Relaxed point defects in CrRh5 (C2/m)

Each is one defect in a periodic cell, named by the atoms that it adds and removes. Nearby atoms may have rearranged, and its site needn't be the most stable one. Unless it was free, the lattice is the bulk crystal's, which may come from another functional.

One Rh vacancy (Cr8Rh39, net moment 7.8 μB), relaxed in r2SCAN:
47
Lattice="-3.0977 0 8.7487 9.2854 0 -0.0029 -4.6427 8.0833 0.0015" pbc="T T T"
Cr 0 0.033 0
Rh 2.29 1.352 0.001
Rh 4.643 2.697 -0.001
Cr 2.293 4.021 0.005
Rh 0 5.325 0
Rh 4.643 5.374 -0.001
Rh -2.319 6.744 0.001
Rh 2.319 6.744 -0.001
Cr 0 8.082 0
Rh 1.54 0.007 2.178
Rh 3.869 1.341 2.182
Rh -0.77 1.352 2.169
Rh 1.542 2.685 2.183
Rh 6.205 2.692 2.173
Rh -0.761 4.027 2.169
Rh 3.87 4.037 2.181
Rh -3.096 5.385 2.183
Rh 1.539 5.369 2.178
Rh -0.78 6.727 2.193
Rh 3.863 6.738 2.189
Rh 1.548 8.076 2.182
Cr -1.549 0.029 4.374
Rh 0.765 1.339 4.376
Rh 5.422 1.339 4.37
Rh -1.549 2.706 4.374
Rh 3.094 2.702 4.373
Cr 0.771 4.038 4.378
Cr 5.416 4.038 4.368
Rh -1.549 5.366 4.374
Rh 3.094 5.377 4.373
Rh -3.873 6.744 4.376
Rh 0.776 6.744 4.373
Cr -1.549 8.077 4.374
Rh 4.648 0.007 6.567
Rh 2.319 1.341 6.563
Rh -2.328 1.352 6.58
Rh -0.018 2.692 6.572
Rh 4.646 2.685 6.563
Rh -2.337 4.027 6.58
Rh 2.318 4.037 6.565
Rh -4.637 5.369 6.571
Rh -0.002 5.385 6.565
Rh -2.318 6.727 6.556
Rh 2.325 6.738 6.557
Rh -4.645 8.076 6.567
Rh 3.897 1.352 8.745
Cr -5.39 4.021 8.744
